Relaxed point defects in Mg2ZnBN3 (P63/mmc)

Each is one defect in a periodic cell, named by the atoms that it adds and removes. Nearby atoms may have rearranged, and its site needn't be the most stable one. Unless it was free, the lattice is the bulk crystal's, which may come from another functional.

Mg in place of one N atom (B18Mg37N53Zn18, charge -3), loosely relaxed in r2SCAN:
126
Lattice="10.3328 0 0 5.1664 8.9485 0 0 0 16.4794" pbc="T T T"
B 5.17 2.996 0.001
B 6.887 5.968 -0.001
N 1.809 3.083 1.116
N 8.543 3.073 1.135
N 5.168 8.847 1.144
N 3.433 0.04 1.312
N 6.903 0.037 1.311
N 5.174 3.002 1.331
N 6.889 5.976 1.331
N 10.332 6.04 1.313
N 13.78 5.976 1.326
Mg 10.332 1.966 1.841
Mg 3.38 2.054 2.048
Mg 5.169 4.987 2.036
Mg 8.625 4.951 2.039
Mg 12.043 4.957 2.035
Mg 6.858 7.999 2.048
Mg 10.334 8.05 2.012
Mg 13.808 7.993 2.041
Mg 6.964 2.048 2.051
Zn 1.496 1.885 4.093
Zn 8.838 1.883 4.104
N 3.515 1.967 4.12
N 6.821 1.974 4.116
Zn 5.168 2.972 4.116
Mg 10.359 3.841 4.109
N 5.171 4.956 4.115
N 8.725 5.084 4.115
N 11.929 5.127 4.114
Zn 6.935 5.895 4.118
Zn 13.727 5.881 4.115
Zn 10.307 6.278 4.114
N 6.901 7.849 4.122
N 13.749 7.818 4.112
N 10.333 8.148 4.117
Zn 8.563 8.946 4.121
Zn 12.106 8.946 4.113
Zn 15.472 8.935 4.12
Mg 3.375 2.047 6.181
Mg 6.952 2.043 6.183
Mg 8.626 4.936 6.192
Mg 5.166 4.98 6.195
Mg 12.038 4.951 6.189
Mg 6.863 7.98 6.195
Mg 10.334 8.043 6.221
Mg 13.807 7.989 6.187
Mg 10.337 1.954 6.385
N 3.432 0.033 6.922
N 6.902 0.031 6.921
N 5.163 2.996 6.902
N 6.889 5.96 6.905
N 10.33 6.032 6.919
N 13.773 5.969 6.899
N 1.787 3.063 7.09
N 8.532 3.06 7.102
N 5.172 8.829 7.093
B 5.169 2.993 8.233
B 3.445 5.967 8.23
B 6.887 5.957 8.236
B 10.331 6.004 8.249
B 3.439 0.019 8.253
B 6.902 0.02 8.25
B 1.777 3.038 8.412
B 8.555 3.026 8.422
B 5.163 8.873 8.413
N 3.444 0.006 9.595
N 6.891 0.005 9.593
N 5.169 2.986 9.578
N 3.447 5.97 9.575
N 6.89 5.968 9.581
N 10.333 5.974 9.593
N 1.729 2.993 9.751
N 8.61 2.987 9.762
N 5.166 8.944 9.752
Mg 1.732 0.995 10.304
Mg 5.167 1.001 10.255
Mg 8.6 0.99 10.308
Mg 3.465 3.992 10.276
Mg 6.868 3.99 10.282
Mg 10.335 3.998 10.306
Mg 5.167 6.934 10.28
Mg 8.606 6.962 10.255
Mg 12.059 6.962 10.254
Zn 3.445 0 12.354
Zn 6.885 0 12.359
N 1.733 0.986 12.353
N 5.164 0.992 12.356
N 8.595 0.984 12.357
Zn 5.166 2.98 12.352
Zn 8.605 2.987 12.352
Zn 12.056 2.988 12.366
N 3.461 3.986 12.35
N 6.866 3.988 12.357
N 10.329 3.998 12.354
Zn 6.891 5.968 12.355
Zn 10.331 5.973 12.354
Zn 13.771 5.966 12.352
N 5.162 6.936 12.354
N 8.608 6.962 12.356
N 12.052 6.962 12.355
Zn 5.166 8.941 12.352
Mg 1.732 0.986 14.402
Mg 8.602 0.991 14.406
Mg 3.467 3.99 14.424
Mg 6.867 3.991 14.431
Mg 10.329 4.002 14.403
Mg 5.167 6.935 14.427
Mg 5.165 1.004 14.457
Mg 8.606 6.962 14.456
Mg 12.06 6.961 14.455
N 12.056 2.987 14.939
N 8.608 2.99 14.955
N 5.169 8.941 14.963
N 3.444 0.005 15.118
N 6.889 0.004 15.116
N 5.165 2.988 15.135
N 3.447 5.966 15.131
N 6.889 5.969 15.133
N 10.334 5.975 15.118
B 1.776 3.039 16.279
B 8.56 3.043 16.294
B 5.172 8.877 16.302
B 3.437 0.021 16.461
B 6.894 0.019 16.46
B 3.448 5.967 16.475
B 10.333 6.008 16.462

Mg in place of one N atom (B18Mg37N53Zn18, charge +2, atomic moments summing to 0.4 μB), relaxed in r2SCAN:
126
Lattice="10.3328 0 0 5.1664 8.9485 0 0 0 16.4794" pbc="T T T"
B 5.19 2.973 0.038
B 10.368 5.949 0.01
B 3.471 5.972 0.016
B 6.925 5.977 0.047
B 12.087 8.924 0.013
N 1.819 3.021 1.209
N 0.024 0.038 1.314
N 8.597 2.99 1.304
N 8.633 8.928 1.333
N 5.187 2.97 1.388
N 10.373 5.949 1.355
N 3.478 5.986 1.362
N 6.924 5.991 1.397
N 12.087 8.918 1.358
Mg 10.404 2.058 1.725
Mg 3.422 1.954 1.944
Mg 5.179 4.993 1.948
Mg 6.922 1.937 1.968
Mg 8.672 4.962 1.971
Mg 12.1 4.952 1.987
Mg 10.353 7.94 1.991
Mg 6.884 8.026 2
Mg 13.843 7.976 2.013
Zn 11.847 2.892 3.995
N 3.266 1.93 4.095
N 6.984 1.98 4.108
Zn 4.817 2.959 4.088
Zn 6.96 3.896 4.053
N 5.245 4.945 4.11
N 8.611 4.913 4.129
N 12.082 4.91 4.118
Zn 10.403 5.961 4.1
Zn 13.765 5.991 4.121
Zn 6.941 6.247 4.106
N 10.352 7.937 4.115
N 13.845 7.977 4.125
N 6.86 8.114 4.145
Zn 8.653 8.921 4.12
Zn 12.086 8.878 4.105
Zn 10.337 0.206 4.269
Mg 9.077 2.709 4.366
Mg 3.414 1.944 6.238
Mg 6.878 1.908 6.233
Mg 12.084 4.901 6.226
Mg 10.366 7.924 6.236
Mg 5.186 4.957 6.269
Mg 8.669 4.995 6.259
Mg 6.919 7.942 6.283
Mg 13.821 7.924 6.256
Mg 10.473 1.769 6.589
N 8.7 2.919 6.719
N 5.18 2.943 6.845
N 3.46 5.916 6.864
N 6.93 5.92 6.874
N 10.38 5.935 6.883
N 8.645 8.919 6.89
N 12.088 8.91 6.888
N 1.767 2.943 6.962
N 5.209 8.745 7.095
B 8.657 2.954 8.078
B 5.185 2.951 8.195
B 3.47 5.936 8.21
B 6.923 5.94 8.222
B 10.373 5.948 8.228
B 8.646 8.929 8.234
B 12.084 8.923 8.232
B 1.78 2.972 8.304
B 5.202 8.813 8.43
N 8.64 2.966 9.409
N 5.197 2.965 9.528
N 3.478 5.953 9.543
N 1.758 2.974 9.632
N 6.918 5.951 9.554
N 10.363 5.956 9.561
N 8.641 8.937 9.566
N 12.084 8.936 9.564
N 5.196 8.927 9.751
Mg 6.927 3.952 10.233
Mg 1.778 0.983 10.313
Mg 5.191 0.98 10.264
Mg 8.614 1.005 10.273
Mg 3.489 3.975 10.272
Mg 10.34 3.963 10.251
Mg 5.19 6.899 10.312
Mg 12.09 6.944 10.265
Mg 8.637 6.951 10.268
Zn 5.188 2.974 12.344
N 3.474 3.973 12.347
N 6.906 3.967 12.337
N 10.338 3.969 12.327
Zn 10.348 5.959 12.343
Zn 5.18 8.935 12.32
N 1.746 0.981 12.364
N 5.184 0.988 12.357
N 8.615 0.991 12.35
Zn 1.743 2.98 12.362
Zn 8.623 2.975 12.378
Zn 3.456 5.96 12.372
Zn 6.911 5.957 12.359
N 5.184 6.933 12.384
N 8.627 6.948 12.36
N 12.07 6.949 12.358
Zn 8.633 8.939 12.373
Zn 12.066 8.938 12.355
Mg 1.746 0.97 14.418
Mg 8.629 0.973 14.429
Mg 3.494 3.978 14.426
Mg 6.898 3.978 14.444
Mg 10.349 3.981 14.41
Mg 5.196 0.989 14.454
Mg 5.197 6.944 14.458
Mg 8.637 6.943 14.453
Mg 12.077 6.947 14.452
N 1.75 2.981 15.023
N 8.632 2.976 15.106
N 5.19 8.938 15.121
N 8.638 8.937 15.137
N 5.195 2.977 15.184
N 3.47 5.956 15.162
N 6.92 5.955 15.193
N 10.36 5.95 15.157
N 12.083 8.935 15.159
B 1.798 3.01 16.35
B 0.022 0.001 16.45
B 8.6 2.989 16.436
B 8.636 8.929 16.469

Mg in place of one N atom (B18Mg37N53Zn18, charge -2, atomic moments summing to 0.6 μB), relaxed in r2SCAN:
126
Lattice="10.3328 0 0 5.1664 8.9485 0 0 0 16.4794" pbc="T T T"
B 5.164 2.99 0.01
B 3.452 5.97 0.002
N 8.539 3.06 1.138
N 12.106 3.085 1.15
N 5.16 8.847 1.149
N 3.423 0.044 1.318
N 6.906 0.038 1.322
N 5.16 2.993 1.343
N 3.454 5.978 1.335
N 6.891 5.964 1.329
N 10.335 6.038 1.323
Mg 10.333 1.967 1.792
Mg 6.948 2.048 2.032
Mg 3.364 2.056 2.038
Mg 8.626 4.949 2.03
Mg 5.174 4.98 2.028
Mg 12.058 4.984 2.024
Mg 6.863 7.977 2.036
Mg 13.804 7.983 2.019
Mg 10.327 8.052 2.003
Zn 1.436 1.799 4.106
N 3.463 1.976 4.116
N 6.873 1.966 4.116
Zn 8.893 1.979 4.118
Zn 5.163 2.956 4.115
Mg 10.404 3.865 4.11
N 5.176 4.942 4.115
N 8.751 5.072 4.114
N 11.952 5.149 4.115
Zn 3.427 5.903 4.115
Zn 6.952 5.859 4.115
Zn 10.304 6.297 4.117
N 6.924 7.809 4.117
N 13.773 7.873 4.116
N 10.336 8.165 4.117
Zn 5.172 8.884 4.12
Zn 8.56 8.938 4.117
Zn 12.102 8.945 4.117
Mg 6.942 2.044 6.201
Mg 3.362 2.052 6.191
Mg 8.626 4.939 6.198
Mg 5.172 4.976 6.202
Mg 12.054 4.978 6.203
Mg 6.863 7.969 6.198
Mg 10.325 8.047 6.23
Mg 13.802 7.977 6.213
Mg 10.329 1.96 6.436
N 3.42 0.04 6.914
N 6.904 0.032 6.909
N 5.155 2.989 6.889
N 3.45 5.971 6.895
N 6.891 5.955 6.9
N 10.333 6.031 6.908
N 8.535 3.051 7.093
N 12.097 3.075 7.071
N 5.159 8.838 7.081
B 3.43 0.024 8.246
B 6.899 0.019 8.242
B 5.162 2.988 8.222
B 3.45 5.967 8.228
B 6.89 5.957 8.233
B 10.333 6.002 8.24
B 1.758 3.042 8.394
B 8.558 3.028 8.415
B 5.162 8.876 8.405
N 3.443 0.007 9.587
N 6.891 0.005 9.582
N 5.167 2.986 9.565
N 3.447 5.969 9.57
N 6.89 5.968 9.576
N 10.334 5.975 9.583
N 12.058 2.992 9.732
N 5.168 8.947 9.741
N 8.61 2.989 9.753
Mg 1.733 0.996 10.305
Mg 5.166 1.002 10.254
Mg 8.599 0.99 10.308
Mg 3.465 3.99 10.278
Mg 6.865 3.991 10.281
Mg 10.333 4.002 10.306
Mg 5.168 6.936 10.282
Mg 8.606 6.964 10.255
Mg 12.058 6.962 10.255
Zn 3.445 0 12.355
N 1.732 0.988 12.355
N 5.163 0.994 12.356
N 8.592 0.983 12.356
Zn 5.164 2.981 12.353
Zn 8.606 2.987 12.356
Zn 12.054 2.988 12.36
N 3.457 3.985 12.353
N 6.866 3.985 12.354
N 10.33 3.999 12.355
Zn 6.891 5.966 12.354
Zn 10.33 5.975 12.355
Zn 13.773 5.967 12.353
N 5.163 6.939 12.354
N 8.607 6.962 12.355
N 12.053 6.96 12.355
Zn 5.165 8.943 12.356
Zn 12.049 8.947 12.356
Mg 1.732 0.992 14.405
Mg 8.599 0.989 14.403
Mg 3.466 3.99 14.428
Mg 6.864 3.99 14.426
Mg 10.331 4.002 14.404
Mg 5.167 6.935 14.425
Mg 5.165 1.002 14.457
Mg 8.606 6.963 14.455
Mg 12.058 6.962 14.456
N 8.608 2.988 14.957
N 12.057 2.99 14.969
N 5.168 8.944 14.969
N 3.443 0.006 15.124
N 6.89 0.004 15.129
N 5.165 2.986 15.146
N 3.447 5.968 15.139
N 6.888 5.968 15.132
N 10.333 5.975 15.128
B 1.762 3.046 16.307
B 8.558 3.032 16.295
B 5.162 8.878 16.305
B 3.431 0.025 16.465
B 6.9 0.022 16.469
B 6.889 5.961 16.475
B 10.333 6.006 16.47

Zn in place of one N atom (B18Mg36N53Zn19, charge +1), loosely relaxed in r2SCAN:
126
Lattice="10.3328 0 0 5.1664 8.9485 0 0 0 16.4794" pbc="T T T"
B 13.77 6.012 0.02
B 8.593 8.942 0.009
N 8.401 3.152 1.149
N 6.885 0.011 1.339
N 10.307 0.13 1.334
N 5.105 3.006 1.327
N 12.088 3.083 1.252
N 10.311 6.011 1.324
N 6.804 6.063 1.334
N 3.413 0.002 1.351
N 13.765 6.045 1.362
Mg 10.212 2.216 1.623
Mg 6.828 1.993 1.919
Mg 8.552 5.1 1.933
Mg 3.411 1.981 1.95
Mg 5.133 4.997 1.994
Mg 12.032 5.048 1.974
Mg 6.822 8.029 2.047
Mg 10.325 7.984 2.006
Mg 13.805 8.039 2.047
Zn 8.414 3.149 3.799
Zn 6.893 -0.001 4.118
N 3.493 1.936 4.093
N 6.888 1.981 4.06
Zn 10.391 2.036 4.12
Zn 5.198 2.978 4.105
Zn 2.158 3.24 4.093
N 5.131 4.949 4.117
N 8.576 5.043 4.07
N 12.045 5.051 4.131
Zn 6.838 5.944 4.118
Zn 10.292 5.991 4.108
Zn 13.8 6.008 4.127
N 10.35 7.968 4.115
Zn 8.603 8.889 4.123
N 6.915 7.893 4.166
N 13.776 7.962 4.172
Zn 5.205 8.737 4.464
Mg 3.473 1.926 6.25
Mg 6.962 1.962 6.189
Mg 5.167 4.92 6.238
Mg 8.635 4.88 6.191
Mg 10.349 7.928 6.225
Mg 12.027 4.937 6.27
Mg 6.963 7.836 6.303
Mg 13.741 7.884 6.311
Mg 10.434 1.75 6.616
N 5.21 2.92 6.866
N 8.687 2.896 6.906
N 6.923 5.839 6.903
N 3.428 5.884 6.906
N 10.316 5.932 6.88
N 8.633 8.903 6.909
N 12.056 8.932 6.895
N 1.793 2.947 6.965
N 5.195 8.659 7.097
B 5.193 2.947 8.208
B 8.632 2.953 8.245
B 3.448 5.919 8.246
B 6.903 5.895 8.242
B 10.319 5.95 8.223
B 8.626 8.928 8.249
B 12.051 8.947 8.237
B 1.788 2.982 8.305
B 5.182 8.77 8.426
N 5.172 2.976 9.544
N 6.891 0 9.571
N 1.735 2.982 9.635
N 8.614 2.979 9.578
N 3.455 5.96 9.58
N 6.889 5.959 9.575
N 10.333 5.967 9.557
N 8.611 8.947 9.582
N 5.173 8.942 9.746
Mg 1.746 0.996 10.313
Mg 5.169 0.993 10.265
Mg 8.592 1.003 10.295
Mg 3.466 3.974 10.276
Mg 6.891 3.965 10.257
Mg 10.33 3.979 10.269
Mg 5.171 6.912 10.315
Mg 8.609 6.953 10.264
Mg 12.057 6.954 10.259
N 6.876 3.978 12.331
N 10.332 3.984 12.335
Zn 10.332 5.969 12.349
Zn 5.165 8.944 12.328
N 1.728 0.988 12.377
N 5.163 0.991 12.358
N 8.599 0.988 12.357
Zn 1.724 2.983 12.356
Zn 5.165 2.977 12.355
Zn 8.608 2.984 12.376
N 3.451 3.979 12.353
Zn 6.889 5.965 12.357
Zn 13.772 5.965 12.357
N 5.162 6.946 12.387
N 8.607 6.956 12.356
N 12.052 6.958 12.354
Zn 8.613 8.944 12.363
Zn 12.051 8.946 12.357
Mg 1.722 0.988 14.443
Mg 8.609 0.975 14.42
Mg 3.457 3.999 14.429
Mg 6.852 4.005 14.404
Mg 10.342 3.997 14.4
Mg 8.605 6.961 14.447
Mg 12.054 6.962 14.448
Mg 5.164 0.998 14.453
Mg 5.159 6.971 14.46
N 8.606 2.993 14.976
N 6.889 0.002 15.143
N 10.331 0.007 15.142
N 5.166 2.994 15.132
N 12.06 2.996 15.062
N 6.884 5.971 15.14
N 10.331 5.965 15.13
N 3.446 0 15.154
N 13.774 5.974 15.164
B 8.477 3.086 16.297
B 1.768 3.052 16.392
B 10.321 0.046 16.474
B 5.136 3.007 16.466
B 6.84 6.018 16.474
B 10.325 5.99 16.462
B 12.057 8.946 16.477

Zn in place of one N atom (B18Mg36N53Zn19, charge +3), loosely relaxed in r2SCAN:
126
Lattice="10.3328 0 0 5.1664 8.9485 0 0 0 16.4794" pbc="T T T"
B 8.592 2.986 0
B 3.453 5.967 0.006
B 6.883 5.965 0.008
B 10.335 5.973 0.009
B 5.168 8.931 0.02
N 1.744 2.983 1.349
N 5.166 2.979 1.344
N 8.614 8.935 1.329
N 12.047 8.932 1.329
N 8.589 2.982 1.354
N 3.451 5.967 1.356
N 6.884 5.965 1.358
N 10.334 5.972 1.36
N 5.166 8.933 1.374
Mg 10.335 1.978 1.815
Mg 3.475 1.948 1.948
Mg 6.857 1.944 1.947
Mg 8.608 4.995 1.905
Mg 12.065 4.993 1.913
Mg 5.167 4.964 1.971
Mg 6.918 7.953 1.959
Mg 10.33 7.977 1.97
Mg 13.747 7.955 1.957
N 3.547 1.915 4.119
N 6.781 1.911 4.12
Zn 5.163 3.003 4.115
Zn 2.209 3.145 4.137
Zn 8.061 3.183 4.139
Zn 10.315 3.587 4.096
N 5.173 4.968 4.117
N 8.696 4.974 4.115
N 11.984 4.98 4.115
Zn 3.462 5.958 4.115
Zn 6.879 5.965 4.114
Zn 10.341 6.152 4.118
N 6.943 7.935 4.114
N 13.722 7.935 4.114
N 10.327 8.023 4.118
Zn 5.165 8.481 4.116
Zn 8.615 8.932 4.116
Zn 12.041 8.923 4.118
Mg 3.483 1.942 6.289
Mg 6.848 1.938 6.292
Mg 5.167 4.963 6.26
Mg 8.61 5.007 6.324
Mg 12.063 5.005 6.317
Mg 6.92 7.957 6.269
Mg 10.33 7.974 6.264
Mg 13.746 7.958 6.27
Mg 10.335 1.983 6.394
N 5.166 8.942 6.844
N 1.744 2.986 6.864
N 5.165 2.979 6.898
N 8.586 2.986 6.859
N 3.452 5.971 6.875
N 6.883 5.969 6.873
N 10.334 5.974 6.88
N 8.615 8.932 6.906
N 12.046 8.93 6.908
B 1.743 2.988 8.219
B 5.167 2.986 8.245
B 8.592 2.988 8.214
B 3.453 5.969 8.224
B 6.883 5.968 8.223
B 10.335 5.975 8.231
B 5.168 8.939 8.198
B 8.615 8.938 8.253
B 12.05 8.936 8.254
N 1.727 2.985 9.545
N 8.611 2.985 9.541
N 5.169 8.947 9.526
N 3.447 0 9.581
N 6.89 -0.001 9.582
N 5.169 2.984 9.574
N 3.447 5.968 9.554
N 6.889 5.967 9.552
N 10.335 5.967 9.558
Mg 1.722 0.992 10.263
Mg 5.167 0.995 10.28
Mg 8.614 0.992 10.262
Mg 3.448 3.98 10.269
Mg 6.886 3.98 10.268
Mg 10.334 3.976 10.262
Mg 5.167 6.96 10.262
Mg 8.609 6.957 10.272
Mg 12.058 6.957 10.273
N 1.715 0.991 12.352
N 5.164 0.992 12.358
N 8.612 0.993 12.352
Zn 1.722 2.981 12.355
Zn 5.166 2.981 12.351
Zn 8.61 2.982 12.356
N 3.441 3.974 12.354
N 6.888 3.974 12.355
N 10.33 3.973 12.351
Zn 3.445 5.964 12.356
Zn 6.887 5.963 12.355
Zn 10.333 5.965 12.354
N 5.165 6.958 12.354
N 8.607 6.952 12.357
N 12.054 6.953 12.357
Zn 5.166 8.946 12.352
Zn 8.611 8.946 12.355
Zn 12.054 8.946 12.356
Mg 1.722 0.989 14.442
Mg 5.167 0.996 14.438
Mg 8.612 0.99 14.443
Mg 3.451 3.98 14.441
Mg 6.883 3.979 14.443
Mg 10.334 3.98 14.443
Mg 5.168 6.957 14.447
Mg 8.61 6.957 14.444
Mg 12.057 6.956 14.443
N 3.446 -0.001 15.133
N 1.727 2.984 15.148
N 5.168 2.984 15.146
N 12.058 8.947 15.133
N 8.611 2.984 15.153
N 3.448 5.966 15.156
N 6.889 5.966 15.158
N 10.335 5.966 15.16
N 5.169 8.947 15.172
B 1.743 2.986 16.475
B 5.167 2.985 16.476
B 8.614 8.94 16.462
B 12.052 8.939 16.462

Zn in place of one N atom (B18Mg36N53Zn19, charge -1), loosely relaxed in r2SCAN:
126
Lattice="10.3328 0 0 5.1664 8.9485 0 0 0 16.4794" pbc="T T T"
B 6.887 0.009 0.004
B 5.165 2.984 0.008
B 13.77 5.978 0.005
N 8.503 3.033 1.138
N 5.147 8.847 1.134
N 1.807 3.038 1.172
N 6.885 0.007 1.341
N 5.156 2.968 1.344
N 6.856 5.959 1.32
N 10.309 5.981 1.327
N 13.753 5.976 1.342
N 8.602 8.935 1.329
Mg 10.316 1.988 1.678
Mg 3.413 1.967 1.982
Mg 6.924 2.004 2.001
Mg 5.143 4.967 2.007
Mg 8.595 4.956 2.01
Mg 12.011 4.97 1.983
Mg 6.852 7.968 2.011
Mg 10.329 7.962 2.024
Mg 13.802 7.989 2.003
Zn 6.901 0.011 4.115
N 3.527 1.959 4.116
N 6.906 2.003 4.116
Zn 10.497 2.128 4.116
Zn 5.223 2.986 4.116
Zn 8.522 3.168 4.115
Zn 2.178 3.27 4.121
N 5.123 4.952 4.116
N 8.541 5.112 4.115
N 12.066 5.094 4.116
Zn 6.818 5.956 4.115
Zn 10.279 5.984 4.116
Zn 13.808 6.03 4.115
N 6.946 7.866 4.115
N 10.354 7.982 4.115
N 13.791 7.975 4.115
Zn 5.256 8.844 4.113
Zn 8.588 8.908 4.116
Mg 6.926 2.005 6.23
Mg 5.144 4.968 6.224
Mg 8.595 4.959 6.22
Mg 12.013 4.975 6.25
Mg 6.852 7.969 6.219
Mg 10.33 7.963 6.206
Mg 13.805 7.992 6.226
Mg 3.416 1.967 6.251
Mg 10.324 1.994 6.548
N 6.886 0.008 6.89
N 5.159 2.969 6.886
N 6.856 5.96 6.91
N 10.309 5.983 6.905
N 13.755 5.98 6.889
N 8.602 8.935 6.903
N 1.812 3.043 7.06
N 8.509 3.034 7.087
N 5.15 8.853 7.092
B 6.888 0.009 8.227
B 5.167 2.984 8.223
B 6.867 5.966 8.244
B 10.319 5.98 8.241
B 13.771 5.979 8.225
B 8.606 8.944 8.239
B 1.795 3.033 8.389
B 8.534 3.026 8.414
B 5.156 8.877 8.418
N 3.445 0.008 9.577
N 6.887 0.009 9.565
N 5.168 2.993 9.562
N 6.886 5.974 9.584
N 10.331 5.976 9.578
N 13.778 5.976 9.565
N 1.731 2.998 9.722
N 8.609 2.996 9.747
N 10.335 0.006 9.751
Mg 1.737 0.998 10.309
Mg 5.166 1.005 10.255
Mg 8.593 0.994 10.311
Mg 3.469 4 10.283
Mg 6.864 3.997 10.289
Mg 10.335 4 10.309
Mg 5.163 6.942 10.29
Mg 8.604 6.965 10.261
Mg 12.056 6.968 10.256
Zn 3.446 0.001 12.355
Zn 6.881 0.001 12.355
Zn 10.33 -0.001 12.357
N 1.735 0.992 12.356
N 5.163 0.996 12.355
N 8.588 0.988 12.355
Zn 1.727 2.99 12.356
Zn 5.164 2.982 12.353
Zn 8.603 2.989 12.357
N 3.458 3.99 12.354
N 6.865 3.988 12.353
N 10.332 3.996 12.356
Zn 6.889 5.97 12.354
Zn 10.33 5.972 12.355
Zn 13.77 5.972 12.354
N 5.16 6.942 12.354
N 8.608 6.964 12.355
N 12.049 6.964 12.355
Mg 1.737 0.999 14.403
Mg 8.592 0.994 14.4
Mg 3.469 4.001 14.425
Mg 6.863 3.999 14.417
Mg 10.336 4.001 14.403
Mg 5.164 6.94 14.416
Mg 8.603 6.965 14.448
Mg 5.166 1.006 14.455
Mg 12.056 6.968 14.454
N 10.335 0.005 14.955
N 1.732 2.999 14.988
N 8.607 2.998 14.959
N 3.445 0.009 15.134
N 6.887 0.01 15.145
N 5.168 2.994 15.147
N 6.885 5.974 15.125
N 10.331 5.978 15.132
N 13.778 5.977 15.145
B 1.793 3.032 16.322
B 8.53 3.026 16.291
B 5.155 8.873 16.288
B 6.866 5.965 16.465
B 10.319 5.98 16.47
B 8.607 8.945 16.472

Zn in place of one N atom (B18Mg36N53Zn19, charge -3), loosely relaxed in r2SCAN:
126
Lattice="10.3328 0 0 5.1664 8.9485 0 0 0 16.4794" pbc="T T T"
B 3.45 0.001 0.024
B 6.885 0.001 0.025
B 1.729 2.935 0.002
B 8.613 2.916 -0.001
B 5.166 2.992 0.025
B 10.332 5.952 0.013
B 3.685 6.373 0.103
B 6.656 6.356 0.097
Zn 5.166 8.026 0.844
N 1.708 2.801 1.331
N 8.612 2.803 1.331
N 3.336 5.752 1.342
N 6.976 5.753 1.345
N 10.326 5.851 1.347
N 5.161 2.895 1.357
N 8.723 8.873 1.356
N 11.939 8.873 1.356
Mg 10.329 1.624 1.79
Mg 3.454 1.888 2.02
Mg 6.871 1.889 2.019
Mg 8.62 4.793 1.972
Mg 12.037 4.791 1.973
Mg 5.158 4.95 1.973
Mg 10.332 7.845 2.048
Mg 7.179 7.713 2.098
Mg 13.487 7.709 2.096
Zn 5.167 8.657 3.594
N 10.332 1.755 4.041
Zn 1.651 2.802 4.02
Zn 8.676 2.802 4.019
N 3.449 1.897 4.126
N 6.88 1.896 4.125
Zn 5.165 2.906 4.072
N 8.642 4.799 4.104
N 12.025 4.799 4.105
N 5.169 4.873 4.129
Zn 3.413 5.805 4.055
Zn 6.922 5.808 4.052
Zn 10.331 5.84 4.076
N 10.334 7.836 4.146
N 6.975 7.788 4.174
N 13.694 7.785 4.174
Zn 8.621 8.866 4.173
Zn 12.046 8.865 4.169
Mg 10.329 1.791 6.116
Mg 3.434 1.91 6.205
Mg 6.892 1.909 6.205
Mg 8.611 4.838 6.182
Mg 12.047 4.839 6.182
Mg 5.163 4.885 6.201
Mg 6.868 7.839 6.195
Mg 10.331 7.833 6.223
Mg 13.791 7.838 6.195
N 1.693 2.848 6.904
N 8.63 2.849 6.904
N 5.162 2.888 6.926
N 3.428 5.836 6.926
N 6.895 5.837 6.925
N 10.328 5.842 6.918
N 5.162 8.804 6.915
N 8.611 8.852 6.915
N 12.046 8.853 6.917
B 8.621 2.966 8.236
B 12.042 2.966 8.235
B 5.166 8.925 8.241
B 8.621 8.932 8.249
B 5.165 2.98 8.26
B 3.438 5.941 8.257
B 6.892 5.94 8.257
B 10.332 5.935 8.252
B 12.044 8.932 8.251
N 3.46 0.064 9.585
N 6.879 0.064 9.586
N 10.336 0.092 9.571
N 5.169 3.068 9.595
N 8.605 3.078 9.57
N 12.066 3.08 9.569
N 6.887 6.049 9.59
N 10.335 6.032 9.587
N 13.784 6.05 9.59
Mg 1.723 1.073 10.267
Mg 5.168 1.082 10.299
Mg 8.614 1.072 10.268
Mg 10.333 4.042 10.293
Mg 3.455 4.072 10.317
Mg 6.881 4.07 10.318
Mg 8.606 7.015 10.303
Mg 12.062 7.015 10.303
Mg 5.168 7.062 10.316
N 1.789 1.129 12.304
N 8.542 1.127 12.304
Zn 3.459 0.072 12.364
Zn 6.875 0.072 12.366
N 5.165 1.097 12.385
Zn 8.585 3.103 12.402
Zn 12.083 3.105 12.396
N 3.453 4.104 12.415
N 6.876 4.101 12.415
N 10.333 4.062 12.381
Zn 10.332 6.052 12.43
N 8.613 7.042 12.389
N 12.047 7.041 12.39
N 5.167 7.09 12.366
Zn 10.334 0.156 12.511
Zn 5.166 3.097 12.46
Zn 6.852 6.096 12.489
Zn 13.814 6.099 12.494
Mg 8.491 1.148 14.406
Mg 1.85 1.151 14.402
Mg 5.17 1.084 14.493
Mg 10.335 4.045 14.493
Mg 8.577 7.044 14.529
Mg 12.094 7.042 14.531
N 10.339 0.302 14.582
Mg 3.454 4.183 14.583
Mg 6.884 4.177 14.582
Mg 5.169 7.12 14.586
N 3.473 0.11 15.167
N 6.865 0.108 15.167
N 5.171 3.08 15.167
N 8.588 3.102 15.151
N 12.087 3.104 15.152
N 10.335 6.05 15.157
N 6.889 6.129 15.195
N 13.786 6.132 15.193
B 10.339 0.388 15.912
